Relaxed structures from a DFT study of interstitial O in amorphous In-Zn oxide (In:Zn = 1:5)

They can include metastable forms and reference structures, such as a clean host or a free molecule. Learned potentials proposed many of the starting structures, and made any amorphous part.

A periodic cell (In12O78Zn60), relaxed in r2SCAN:
150
Lattice="12.3083 0 0 0 12.3083 0 0 0 12.3083" pbc="T T T"
O 0.409 0.394 0.077
O 3.043 4.99 0.09
O 5.787 7.02 0.136
Zn 7.672 6.29 0.276
Zn 8.136 11.415 0.36
O 9.626 5.638 0.492
Zn 9.347 2.03 0.59
Zn 6.145 2.294 0.863
O 0.502 6.861 0.918
O 3.319 8.08 1.045
Zn 11.148 11.87 1.022
O 2.952 1.474 1.116
Zn 3.091 10.005 1.336
O 4.798 10.913 1.301
O 4.983 3.751 1.365
Zn 3.06 3.405 1.461
In 2.386 6.251 1.647
O 10.542 8.292 1.649
In 0.348 8.869 1.577
O 7.888 2.747 1.656
Zn 1.319 0.414 1.814
Zn 5.074 7.664 1.803
Zn 8.628 4.464 1.907
In 11.172 6.034 1.891
O 10.234 0.967 2.036
O 12.265 10.801 2.141
O 8.195 10.826 2.206
O 6.093 0.857 2.334
O 7.308 5.816 2.384
O 1.797 4.413 2.472
In 4.165 0.375 2.579
Zn 6.301 10.69 2.555
O 2.565 11.355 2.694
O 10.351 4.196 2.773
Zn 5.567 4.86 2.842
Zn 9.495 9.421 2.839
O 4.181 6.295 2.999
O 6.143 8.694 3.031
Zn 11.154 2.346 3.118
Zn 9.103 12.257 3.24
O 1.508 8.395 3.331
O 0.406 1.11 3.442
Zn 7.079 2.163 3.386
Zn 7.378 7.28 3.588
O 11.99 5.949 3.879
Zn 12.051 11.52 3.907
Zn 2.238 10.072 4.131
O 10.254 10.886 4.124
O 5.927 3.484 4.22
Zn 1.353 4.685 4.268
Zn 3.314 7.269 4.409
O 8.87 8.339 4.396
O 8.24 1.092 4.523
O 5.715 11.169 4.499
O 3.634 1.069 4.662
Zn 10.608 4.783 4.656
Zn 0.528 7.436 4.73
Zn 5.566 9.209 4.794
O 10.871 2.837 5.044
O 3.606 9.053 5.06
In 1.603 1.169 5.191
O 1.167 11.31 5.272
O 2.069 6.184 5.414
Zn 4.756 2.491 5.495
O 1.531 3.264 5.531
O 6.775 6.399 5.465
Zn 7.113 12.149 5.498
Zn 9.21 2.249 5.754
Zn 6.487 4.516 5.788
In 9.98 9.717 5.802
Zn 4.423 11.924 5.774
Zn 8.525 7.061 5.9
O 11.838 8.631 5.853
O 9.99 5.813 6.173
O 5.841 1.087 6.493
Zn 12.186 2.974 6.489
O 8.265 10.887 6.46
O 7.971 3.574 6.587
O 4.647 4.039 6.725
O 5.814 8.757 6.667
Zn 0.667 10.047 6.709
Zn 2.994 5.143 6.815
Zn 3.936 9.198 7.047
Zn 11.066 7.236 7.056
O 0.908 1.339 7.287
Zn 5.917 6.85 7.268
O 9.265 8.292 7.325
Zn 7.37 9.502 7.412
O 11.256 10.878 7.4
O 9.178 1.36 7.517
O 3.978 11.271 7.527
O 3.908 6.885 7.643
Zn 7.256 1.935 7.692
Zn 9.439 11.835 7.736
O 2.123 9.333 7.777
O 11.101 3.673 7.874
In 9.14 4.784 7.87
O 0.207 6.831 8.156
Zn 1.997 7.465 8.196
Zn 4.984 0.435 8.347
Zn 12.285 0.099 8.389
O 1.95 4.377 8.368
Zn 1.982 2.415 8.514
Zn 0.035 4.939 8.546
O 7.323 6.073 8.489
Zn 4.7 3.573 8.659
O 6.749 0.174 9.038
O 3.769 1.815 9.012
Zn 10.157 2.276 8.96
Zn 2.695 10.815 9.014
O 6.449 2.906 9.167
O 10.057 6.052 9.332
O 7.222 9.023 9.257
Zn 11.271 10.049 9.328
O 9.449 10.937 9.431
In 8.869 7.707 9.459
O 0.73 11.013 9.538
Zn 4.213 6.81 9.598
O 8.998 3.613 9.721
O 11.291 1.022 9.826
Zn 7.524 10.926 9.772
Zn 7.12 4.595 9.867
O 4.344 4.954 10.031
O 2.023 7.036 10.205
Zn 12.241 7.099 10.228
O 4.363 8.594 10.287
O 10.924 8.492 10.383
Zn 6.954 1.538 10.484
O 1.693 2.631 10.622
In 2.138 4.828 10.556
O 0.006 5.137 10.565
O 3.275 11.68 10.777
Zn 9.982 12.252 10.767
In 10.279 4.667 11.052
In 3.345 1.479 11.17
In 6.257 8.604 11.169
Zn 12.286 2.01 11.347
Zn 1.268 11.313 11.376
O 8.299 7.921 11.534
Zn 2.786 8.344 11.452
O 8.402 0.813 11.627
O 6.718 10.623 11.555
O 5.373 1.271 11.677
O 6.977 4.661 11.724
Zn 5.052 11.582 11.804
Zn 5.069 5.036 12.039
O 10.818 2.944 12.088
Zn 9.948 8.851 12.121
O 10.005 10.835 12.188
O 1.583 9.677 12.306

A periodic cell (In12O79Zn60), relaxed in r2SCAN:
151
Lattice="12.3083 0 0 0 12.3083 0 0 0 12.3083" pbc="T T T"
O 0.391 0.395 0.082
O 2.99 4.996 0.125
O 5.785 6.963 0.119
Zn 7.645 6.257 0.312
Zn 8.119 11.411 0.359
O 9.601 5.642 0.503
Zn 9.34 2.03 0.606
Zn 6.179 2.427 0.841
O 0.469 6.877 0.915
O 3.333 8.084 1.039
Zn 11.142 11.882 1.045
O 2.901 1.495 1.105
Zn 3.094 10.014 1.319
O 4.779 10.943 1.285
Zn 2.977 3.417 1.499
O 4.895 3.731 1.476
In 0.35 8.886 1.565
O 7.915 2.718 1.725
In 2.356 6.278 1.661
O 10.54 8.306 1.703
Zn 1.296 0.42 1.825
Zn 5.083 7.652 1.787
Zn 8.607 4.456 1.936
In 11.151 6.052 1.913
O 10.245 0.985 2.055
O 12.262 10.808 2.161
O 8.198 10.85 2.213
O 6.088 0.86 2.307
O 7.298 5.826 2.393
In 4.147 0.427 2.538
O 1.709 4.449 2.478
Zn 6.294 10.773 2.526
O 2.562 11.377 2.679
O 10.342 4.216 2.792
Zn 5.552 4.878 2.887
Zn 9.484 9.448 2.875
O 4.163 6.317 3.007
O 6.144 8.735 2.979
Zn 11.149 2.376 3.134
Zn 9.095 12.285 3.247
O 1.502 8.391 3.322
Zn 7.041 2.136 3.408
O 0.395 1.131 3.459
Zn 7.385 7.326 3.552
O 11.945 5.982 3.907
Zn 12.032 11.545 3.925
Zn 2.197 10.104 4.104
O 10.239 10.913 4.149
O 5.939 3.493 4.248
Zn 1.305 4.712 4.28
Zn 3.258 7.304 4.383
O 8.845 8.366 4.426
O 5.697 11.221 4.477
O 3.609 1.122 4.635
O 8.226 1.087 4.551
Zn 10.57 4.807 4.679
Zn 0.508 7.459 4.742
Zn 5.513 9.273 4.708
O 3.567 9.089 5.035
O 10.861 2.863 5.068
In 1.586 1.199 5.207
O 6.754 6.398 5.337
O 1.155 11.328 5.285
O 2.046 6.202 5.408
Zn 4.737 2.519 5.492
Zn 7.106 12.136 5.523
O 1.517 3.303 5.556
Zn 4.408 11.988 5.737
Zn 9.21 2.235 5.767
Zn 6.497 4.512 5.821
In 9.97 9.734 5.823
Zn 8.472 7.087 5.935
O 11.825 8.654 5.861
O 9.946 5.837 6.194
O 5.827 1.103 6.494
Zn 12.169 3.009 6.52
O 8.24 10.877 6.492
O 7.973 3.563 6.607
O 5.748 8.851 6.596
O 4.629 4.047 6.734
Zn 0.664 10.048 6.723
Zn 2.923 5.106 6.808
Zn 5.612 6.905 6.856
Zn 3.889 9.345 7.002
Zn 11.057 7.249 7.069
O 0.882 1.369 7.296
O 9.264 8.314 7.348
Zn 7.35 9.433 7.399
O 11.254 10.89 7.419
O 9.176 1.354 7.541
O 3.904 11.349 7.487
Zn 7.251 1.919 7.694
O 3.867 6.799 7.678
O 2.123 9.346 7.807
Zn 9.419 11.822 7.76
O 11.074 3.709 7.907
In 9.112 4.782 7.884
O 7.146 6.135 7.982
O 0.2 6.898 8.19
Zn 4.956 0.46 8.333
Zn 2.062 7.477 8.315
Zn 12.261 0.121 8.388
O 1.897 4.39 8.371
Zn 1.953 2.436 8.544
Zn 0.009 5.005 8.548
Zn 4.7 3.57 8.664
O 6.716 0.152 9.023
O 3.743 1.823 9.014
Zn 10.146 2.288 8.976
Zn 2.661 10.869 9.012
O 6.44 2.866 9.181
O 9.906 6.079 9.343
O 7.257 9.049 9.259
O 6.801 6.216 9.445
Zn 11.294 10.075 9.357
Zn 4.628 6.66 9.524
O 9.453 10.927 9.459
In 8.954 7.855 9.551
O 0.719 11.049 9.556
O 11.277 1.035 9.836
O 8.983 3.628 9.751
Zn 7.516 10.93 9.772
O 4.284 4.846 10.098
Zn 7.147 4.353 10.164
O 4.418 8.463 10.245
O 1.951 7.055 10.269
Zn 12.271 7.154 10.297
O 10.922 8.521 10.434
Zn 6.912 1.46 10.498
O 1.672 2.655 10.632
In 2.13 4.872 10.556
O 12.276 5.17 10.56
O 3.273 11.703 10.768
Zn 9.984 12.257 10.784
In 10.285 4.696 11.067
In 3.335 1.513 11.176
In 6.28 8.57 11.154
Zn 12.278 2.019 11.36
Zn 2.868 8.303 11.428
Zn 1.28 11.318 11.399
O 8.395 0.811 11.632
O 8.303 7.953 11.616
O 6.701 10.617 11.552
O 5.355 1.303 11.709
Zn 5.047 11.601 11.795
O 6.903 4.465 12.006
O 10.796 2.95 12.084
Zn 4.993 5.014 12.116
Zn 9.934 8.877 12.206
O 10.001 10.85 12.211
O 1.604 9.665 12.29

A periodic cell (In12O79Zn60), relaxed in HSE06:
151
Lattice="12.3083 0 0 0 12.3083 0 0 0 12.3083" pbc="T T T"
O 0.396 0.388 0.086
O 2.984 4.995 0.111
O 5.784 6.989 0.12
Zn 7.646 6.276 0.31
Zn 8.13 11.397 0.354
O 9.626 5.649 0.491
Zn 9.335 2.024 0.609
Zn 6.157 2.411 0.866
O 0.478 6.872 0.954
Zn 11.152 11.869 1.05
O 2.912 1.492 1.11
O 3.315 8.078 1.055
Zn 3.091 10.014 1.321
O 4.778 10.945 1.298
Zn 2.987 3.416 1.486
O 4.901 3.754 1.458
In 2.363 6.257 1.648
In 0.361 8.876 1.581
O 7.909 2.723 1.722
O 10.554 8.309 1.693
Zn 1.301 0.429 1.827
Zn 5.071 7.647 1.79
Zn 8.606 4.463 1.909
In 11.154 6.05 1.913
O 10.244 0.975 2.053
O 8.194 10.845 2.211
O 12.262 10.79 2.167
O 6.057 0.885 2.319
O 7.303 5.836 2.386
In 4.139 0.418 2.542
O 1.731 4.446 2.479
Zn 6.293 10.745 2.534
O 2.565 11.38 2.681
O 10.338 4.227 2.779
Zn 5.556 4.882 2.885
Zn 9.495 9.444 2.875
O 4.152 6.316 3.004
O 6.129 8.727 2.994
Zn 11.14 2.376 3.129
Zn 9.097 12.274 3.246
O 1.491 8.406 3.344
Zn 7.045 2.142 3.409
O 0.394 1.128 3.462
Zn 7.369 7.323 3.563
O 11.942 5.976 3.899
Zn 12.029 11.546 3.92
Zn 2.193 10.114 4.111
O 10.239 10.904 4.156
O 5.94 3.499 4.252
Zn 1.321 4.71 4.279
Zn 3.23 7.316 4.364
O 8.85 8.36 4.421
O 8.225 1.082 4.545
O 5.7 11.227 4.479
O 3.599 1.121 4.643
Zn 10.572 4.806 4.67
Zn 0.496 7.45 4.743
Zn 5.503 9.286 4.72
O 3.566 9.094 5.036
O 10.843 2.863 5.058
In 1.584 1.195 5.2
O 6.759 6.397 5.342
O 1.149 11.335 5.287
O 2.049 6.199 5.407
Zn 4.738 2.524 5.49
O 1.499 3.281 5.538
Zn 7.111 12.136 5.524
Zn 4.417 12.002 5.74
Zn 9.198 2.233 5.77
Zn 6.5 4.512 5.828
In 9.962 9.723 5.817
Zn 8.486 7.079 5.923
O 11.809 8.647 5.865
O 9.95 5.833 6.196
O 5.831 1.106 6.497
Zn 12.156 2.983 6.504
O 8.246 10.867 6.486
O 7.982 3.573 6.619
O 5.753 8.858 6.604
O 4.634 4.047 6.743
Zn 0.649 10.047 6.716
Zn 2.942 5.126 6.818
Zn 5.631 6.92 6.869
Zn 3.883 9.347 6.997
Zn 11.045 7.254 7.084
O 0.888 1.364 7.293
O 9.256 8.316 7.346
Zn 7.36 9.425 7.404
O 11.247 10.893 7.415
O 9.173 1.353 7.542
O 3.908 11.348 7.488
Zn 7.253 1.93 7.705
O 3.872 6.813 7.678
Zn 9.414 11.817 7.749
O 2.115 9.353 7.803
O 11.083 3.714 7.892
In 9.132 4.786 7.88
O 7.149 6.129 7.992
O 0.201 6.888 8.182
Zn 4.96 0.458 8.332
Zn 2.058 7.491 8.325
Zn 12.253 0.124 8.388
O 1.909 4.388 8.375
Zn 1.961 2.436 8.541
Zn 0.025 4.994 8.547
Zn 4.706 3.565 8.678
O 6.713 0.144 9.029
O 3.746 1.819 9.021
Zn 10.152 2.298 8.96
Zn 2.652 10.88 9.003
O 6.447 2.866 9.196
O 9.905 6.084 9.338
O 7.271 9.049 9.267
O 6.807 6.215 9.417
Zn 11.279 10.086 9.354
Zn 4.622 6.663 9.524
O 9.45 10.948 9.458
In 8.949 7.845 9.556
O 0.714 11.053 9.554
O 9.002 3.647 9.74
O 11.273 1.043 9.832
Zn 7.519 10.929 9.788
O 4.281 4.852 10.101
Zn 7.166 4.361 10.16
O 1.946 7.05 10.271
Zn 12.26 7.142 10.264
O 4.424 8.456 10.265
O 10.912 8.518 10.413
Zn 6.895 1.446 10.502
O 1.685 2.653 10.641
In 2.133 4.871 10.551
O 12.276 5.161 10.556
O 3.266 11.709 10.773
Zn 9.974 12.272 10.782
In 10.294 4.692 11.068
In 6.285 8.573 11.15
In 3.331 1.504 11.172
Zn 12.28 2.012 11.363
Zn 2.865 8.285 11.442
Zn 1.278 11.305 11.398
O 8.388 0.807 11.636
O 8.303 7.958 11.608
O 6.694 10.608 11.559
O 5.34 1.302 11.711
Zn 5.046 11.604 11.81
O 6.926 4.499 11.996
O 10.788 2.945 12.071
Zn 5.007 5.022 12.109
Zn 9.945 8.874 12.194
O 10.009 10.852 12.203
O 1.6 9.66 12.305

A periodic cell (In12O78Zn60), relaxed in HSE06:
150
Lattice="12.3083 0 0 0 12.3083 0 0 0 12.3083" pbc="T T T"
O 1.581 9.671 0.01
O 0.412 0.385 0.08
O 3.03 4.993 0.08
O 5.789 7.04 0.137
Zn 7.674 6.303 0.276
Zn 8.146 11.399 0.356
O 9.648 5.641 0.484
Zn 9.341 2.023 0.592
Zn 6.129 2.3 0.877
O 0.508 6.859 0.952
Zn 11.157 11.859 1.027
O 2.958 1.475 1.117
O 3.305 8.075 1.062
Zn 3.09 10.007 1.336
O 4.797 10.918 1.313
Zn 3.062 3.408 1.449
O 4.98 3.772 1.353
In 2.391 6.237 1.638
O 10.554 8.294 1.643
In 0.356 8.861 1.589
O 7.885 2.753 1.654
Zn 1.322 0.424 1.815
Zn 5.066 7.657 1.805
Zn 8.631 4.471 1.892
In 11.175 6.035 1.892
O 10.235 0.961 2.035
O 12.263 10.784 2.147
O 8.193 10.821 2.205
O 6.064 0.879 2.343
O 7.313 5.824 2.38
O 1.813 4.417 2.474
In 4.155 0.375 2.575
Zn 6.301 10.672 2.563
O 2.567 11.361 2.693
O 10.353 4.21 2.765
Zn 5.57 4.863 2.839
Zn 9.506 9.418 2.842
O 4.172 6.294 2.997
O 6.133 8.687 3.042
Zn 11.148 2.35 3.113
Zn 9.107 12.248 3.239
O 1.498 8.408 3.346
O 0.405 1.11 3.445
Zn 7.08 2.164 3.384
Zn 7.366 7.278 3.599
O 11.986 5.948 3.873
Zn 12.048 11.523 3.901
Zn 2.232 10.082 4.132
O 10.254 10.88 4.134
O 5.932 3.49 4.223
Zn 1.367 4.686 4.268
Zn 3.292 7.28 4.394
O 8.875 8.333 4.396
O 8.239 1.088 4.518
O 5.721 11.173 4.502
O 3.625 1.07 4.663
Zn 10.612 4.785 4.652
Zn 0.519 7.431 4.729
Zn 5.556 9.222 4.8
O 10.856 2.84 5.035
O 3.604 9.06 5.057
In 1.601 1.166 5.182
O 1.163 11.318 5.271
O 2.073 6.182 5.414
Zn 4.759 2.496 5.489
O 1.515 3.245 5.513
O 6.786 6.396 5.472
Zn 7.12 12.147 5.501
Zn 9.202 2.244 5.755
Zn 6.497 4.511 5.793
In 9.976 9.709 5.799
Zn 4.432 11.94 5.771
Zn 8.537 7.058 5.899
O 11.824 8.627 5.857
O 9.994 5.812 6.179
O 5.846 1.089 6.493
Zn 12.175 2.949 6.475
O 8.27 10.875 6.456
O 7.986 3.582 6.598
O 4.653 4.037 6.732
O 5.817 8.761 6.669
Zn 0.654 10.049 6.701
Zn 3.009 5.157 6.825
Zn 3.933 9.206 7.04
Zn 11.058 7.241 7.071
O 0.912 1.335 7.282
Zn 5.92 6.857 7.264
O 9.261 8.295 7.329
Zn 7.38 9.486 7.413
O 11.25 10.88 7.397
O 9.177 1.356 7.517
O 3.977 11.276 7.522
Zn 7.26 1.943 7.696
O 3.91 6.888 7.653
Zn 9.432 11.827 7.728
O 2.118 9.342 7.77
O 11.11 3.68 7.861
In 9.157 4.79 7.871
O 0.21 6.825 8.15
Zn 1.992 7.485 8.212
Zn 4.988 0.434 8.341
Zn 12.275 0.103 8.388
O 1.959 4.373 8.372
Zn 1.99 2.414 8.51
Zn 0.049 4.933 8.544
O 7.34 6.075 8.484
Zn 4.706 3.567 8.67
Zn 10.164 2.286 8.942
O 6.745 0.161 9.04
O 3.77 1.81 9.018
Zn 2.685 10.832 9.001
O 6.456 2.901 9.175
O 10.06 6.059 9.335
O 7.23 9.02 9.262
Zn 11.259 10.058 9.329
O 9.446 10.952 9.431
In 8.858 7.692 9.46
O 0.727 11.018 9.535
Zn 4.195 6.803 9.604
O 9.02 3.631 9.712
O 11.285 1.029 9.821
Zn 7.527 10.92 9.787
Zn 7.146 4.583 9.865
O 4.335 4.947 10.039
O 2.024 7.029 10.207
Zn 12.226 7.087 10.203
O 4.37 8.578 10.309
O 10.921 8.491 10.37
Zn 6.935 1.515 10.485
O 1.704 2.628 10.631
In 2.136 4.822 10.554
O 0.008 5.129 10.561
O 3.27 11.687 10.781
Zn 9.972 12.264 10.764
In 10.289 4.665 11.054
In 3.342 1.471 11.165
In 6.262 8.603 11.164
Zn 12.287 2 11.349
Zn 1.269 11.3 11.375
O 8.299 7.923 11.523
Zn 2.786 8.329 11.466
O 8.395 0.808 11.63
O 6.71 10.611 11.562
O 5.358 1.274 11.681
O 6.987 4.687 11.715
Zn 5.053 11.586 11.818
Zn 5.077 5.046 12.03
O 10.81 2.94 12.076
Zn 9.958 8.847 12.11
O 10.011 10.838 12.182

A periodic cell (In12O79Zn60, charge -1, net moment 1 μB), relaxed in r2SCAN:
151
Lattice="12.3083 0 0 0 12.3083 0 0 0 12.3083" pbc="T T T"
O 0.383 0.386 0.073
O 2.972 4.996 0.139
O 5.763 6.937 0.166
Zn 7.621 6.224 0.301
Zn 8.115 11.398 0.353
O 9.587 5.621 0.497
Zn 9.344 2.025 0.611
Zn 6.211 2.506 0.788
O 0.467 6.873 0.928
Zn 11.131 11.868 1.037
O 2.883 1.491 1.101
O 3.318 8.085 1.054
Zn 3.085 10.018 1.322
O 4.767 10.947 1.278
Zn 2.966 3.411 1.504
O 4.879 3.723 1.504
In 0.335 8.884 1.565
O 7.928 2.713 1.738
In 2.348 6.278 1.683
O 10.525 8.306 1.674
Zn 1.287 0.394 1.821
Zn 5.068 7.665 1.809
In 11.137 6.063 1.908
Zn 8.62 4.45 1.952
O 10.251 0.977 2.055
O 8.194 10.844 2.212
O 12.275 10.817 2.152
O 6.095 0.839 2.294
O 7.304 5.811 2.383
In 4.147 0.443 2.521
O 1.711 4.441 2.494
Zn 6.283 10.791 2.526
O 2.571 11.38 2.694
O 10.359 4.219 2.793
Zn 5.553 4.884 2.898
Zn 9.452 9.416 2.864
O 4.154 6.313 3.013
O 6.151 8.745 2.975
Zn 11.153 2.369 3.139
Zn 9.097 12.272 3.243
O 1.497 8.399 3.322
Zn 7.022 2.125 3.392
O 0.394 1.118 3.46
Zn 7.384 7.314 3.551
O 11.967 5.986 3.896
Zn 12.038 11.527 3.927
Zn 2.216 10.091 4.11
O 10.245 10.892 4.126
O 5.934 3.481 4.246
Zn 1.313 4.708 4.297
Zn 3.296 7.289 4.418
O 8.842 8.338 4.44
O 8.226 1.088 4.534
O 5.698 11.212 4.484
O 3.616 1.121 4.639
Zn 10.587 4.822 4.678
Zn 5.544 9.255 4.721
Zn 0.524 7.457 4.75
O 3.589 9.08 5.043
O 10.851 2.863 5.063
In 1.591 1.185 5.206
O 6.664 6.413 5.242
O 1.164 11.319 5.285
O 2.066 6.195 5.422
Zn 4.744 2.521 5.505
O 1.499 3.28 5.549
Zn 7.098 12.152 5.512
Zn 4.404 11.975 5.737
Zn 9.19 2.25 5.754
Zn 6.503 4.548 5.788
In 9.976 9.721 5.804
O 11.848 8.661 5.856
Zn 8.412 7.064 6.004
O 9.968 5.853 6.174
O 5.825 1.102 6.501
Zn 12.158 2.984 6.517
O 8.257 10.907 6.459
O 7.95 3.563 6.589
O 5.786 8.853 6.607
O 4.641 4.054 6.744
Zn 0.671 10.044 6.734
Zn 2.966 5.146 6.838
Zn 5.751 6.905 6.968
Zn 3.921 9.307 7.019
Zn 11.046 7.275 7.089
O 0.884 1.355 7.301
O 9.319 8.38 7.355
Zn 7.382 9.488 7.398
O 11.256 10.902 7.404
O 9.165 1.381 7.537
O 3.914 11.332 7.489
Zn 7.237 1.944 7.703
O 3.927 6.824 7.692
Zn 9.43 11.847 7.728
O 7.502 6.323 7.76
O 2.141 9.334 7.803
O 11.073 3.698 7.902
In 9.114 4.787 7.86
O 0.227 6.881 8.154
Zn 4.959 0.444 8.338
Zn 2.084 7.476 8.342
Zn 12.257 0.109 8.4
O 1.909 4.39 8.363
Zn 1.952 2.438 8.537
Zn 0.014 4.997 8.528
Zn 4.686 3.566 8.675
O 6.713 0.176 9.045
O 3.742 1.814 9.006
Zn 10.125 2.301 8.985
Zn 2.659 10.851 9.014
O 6.441 2.909 9.191
O 7.22 9.096 9.247
O 9.982 6.062 9.342
Zn 11.216 10.036 9.316
O 9.446 10.999 9.442
Zn 4.674 6.661 9.549
In 8.717 7.645 9.463
O 0.701 11.018 9.542
O 11.28 1.057 9.833
O 8.956 3.648 9.752
O 6.707 6.361 9.836
Zn 7.525 10.945 9.793
Zn 7.113 4.451 10.141
O 4.255 4.837 10.107
Zn 12.221 7.144 10.245
O 1.919 7.057 10.278
O 4.385 8.478 10.277
O 10.896 8.505 10.405
Zn 6.916 1.501 10.504
O 12.283 5.15 10.548
O 1.676 2.652 10.628
In 2.121 4.879 10.56
O 3.265 11.701 10.763
Zn 9.99 12.277 10.79
In 10.29 4.688 11.059
In 3.335 1.508 11.172
In 6.27 8.529 11.151
Zn 12.284 2.02 11.357
Zn 2.839 8.297 11.442
Zn 1.254 11.303 11.378
O 8.39 0.817 11.639
O 8.29 7.927 11.604
O 6.696 10.597 11.561
O 5.352 1.308 11.712
Zn 5.053 11.597 11.786
O 6.86 4.371 12.017
O 10.798 2.945 12.084
Zn 4.97 5.019 12.128
Zn 9.927 8.855 12.125
O 9.994 10.845 12.198
O 1.595 9.671 12.302

A periodic cell (In12O79Zn60, charge -1, net moment 1 μB), relaxed in HSE06:
151
Lattice="12.3083 0 0 0 12.3083 0 0 0 12.3083" pbc="T T T"
O 1.593 9.668 0.007
O 0.387 0.379 0.077
O 2.964 4.992 0.124
O 5.762 6.96 0.156
Zn 7.62 6.236 0.296
Zn 8.125 11.39 0.35
O 9.611 5.63 0.487
Zn 9.34 2.022 0.61
Zn 6.192 2.491 0.817
O 0.476 6.869 0.962
Zn 11.141 11.855 1.041
O 2.894 1.488 1.105
O 3.302 8.078 1.069
Zn 3.086 10.017 1.324
O 4.769 10.949 1.29
Zn 2.976 3.41 1.493
O 4.882 3.751 1.486
In 0.346 8.876 1.577
O 7.929 2.721 1.738
In 2.356 6.256 1.668
O 10.54 8.309 1.664
Zn 1.291 0.402 1.823
Zn 5.06 7.652 1.807
Zn 8.619 4.461 1.928
In 11.14 6.065 1.908
O 10.251 0.971 2.052
O 8.187 10.841 2.211
O 12.276 10.801 2.158
O 6.06 0.884 2.293
O 7.306 5.824 2.377
In 4.142 0.433 2.524
O 1.731 4.44 2.495
Zn 6.282 10.749 2.531
O 2.575 11.384 2.694
O 10.356 4.234 2.781
Zn 5.556 4.888 2.897
Zn 9.466 9.417 2.863
O 4.142 6.312 3.011
O 6.136 8.731 2.988
Zn 11.144 2.372 3.133
Zn 9.099 12.265 3.241
O 1.486 8.415 3.341
Zn 7.028 2.134 3.395
O 0.392 1.117 3.463
Zn 7.373 7.31 3.568
O 11.963 5.983 3.888
Zn 12.036 11.53 3.921
Zn 2.209 10.103 4.116
O 10.245 10.888 4.134
O 5.934 3.489 4.251
Zn 1.327 4.709 4.295
Zn 3.266 7.304 4.398
O 8.848 8.337 4.431
O 8.225 1.085 4.529
O 5.701 11.218 4.48
O 3.605 1.12 4.646
Zn 10.588 4.822 4.671
Zn 0.509 7.451 4.75
Zn 5.533 9.267 4.731
O 3.586 9.087 5.042
O 10.835 2.865 5.053
In 1.588 1.184 5.198
O 6.679 6.408 5.265
O 1.158 11.328 5.287
O 2.067 6.194 5.421
Zn 4.745 2.525 5.502
O 1.483 3.262 5.53
Zn 7.104 12.15 5.511
Zn 4.413 11.988 5.737
Zn 9.182 2.245 5.758
Zn 6.508 4.542 5.798
In 9.966 9.709 5.795
O 11.831 8.656 5.86
Zn 8.427 7.055 6.001
O 9.975 5.85 6.179
O 5.83 1.103 6.5
Zn 12.146 2.963 6.503
O 8.261 10.898 6.453
O 7.965 3.572 6.6
O 5.79 8.857 6.611
Zn 0.656 10.045 6.728
O 4.646 4.052 6.752
Zn 2.983 5.162 6.845
Zn 5.771 6.918 6.984
Zn 3.917 9.308 7.014
Zn 11.036 7.28 7.104
O 0.886 1.352 7.295
O 9.305 8.381 7.349
Zn 7.39 9.479 7.4
O 11.25 10.904 7.405
O 9.165 1.375 7.536
O 3.918 11.332 7.487
Zn 7.243 1.951 7.706
O 3.93 6.835 7.694
Zn 9.426 11.838 7.721
O 7.505 6.308 7.805
O 2.135 9.341 7.797
O 11.082 3.706 7.889
In 9.132 4.797 7.86
O 0.228 6.876 8.15
Zn 4.962 0.445 8.333
Zn 2.077 7.491 8.347
Zn 12.247 0.114 8.399
O 1.919 4.387 8.364
Zn 1.959 2.436 8.533
Zn 0.028 4.992 8.529
Zn 4.692 3.561 8.686
O 6.709 0.163 9.048
O 3.743 1.81 9.012
Zn 10.131 2.312 8.967
Zn 2.652 10.866 9.002
O 6.446 2.901 9.197
O 9.986 6.075 9.345
O 7.225 9.092 9.251
Zn 11.21 10.044 9.32
O 9.442 11.008 9.441
In 8.695 7.626 9.456
O 0.704 11.03 9.539
Zn 4.644 6.669 9.558
O 8.977 3.671 9.74
O 11.272 1.063 9.828
O 6.696 6.355 9.82
Zn 7.526 10.938 9.804
Zn 7.132 4.434 10.144
O 4.251 4.839 10.109
Zn 12.221 7.134 10.225
O 1.927 7.046 10.276
O 4.389 8.479 10.298
O 10.917 8.511 10.406
Zn 6.898 1.48 10.505
O 12.287 5.142 10.546
O 1.686 2.646 10.635
In 2.122 4.872 10.555
O 3.262 11.707 10.769
Zn 9.978 12.285 10.786
In 10.301 4.691 11.059
In 6.271 8.537 11.148
In 3.331 1.499 11.167
Zn 12.282 2.01 11.357
Zn 1.256 11.293 11.377
Zn 2.835 8.284 11.455
O 8.384 0.815 11.641
O 8.286 7.925 11.584
O 6.691 10.59 11.568
O 5.337 1.31 11.711
Zn 5.053 11.603 11.801
O 6.882 4.398 12.014
O 10.791 2.945 12.069
Zn 4.982 5.022 12.12
Zn 9.935 8.847 12.109
O 9.997 10.847 12.194
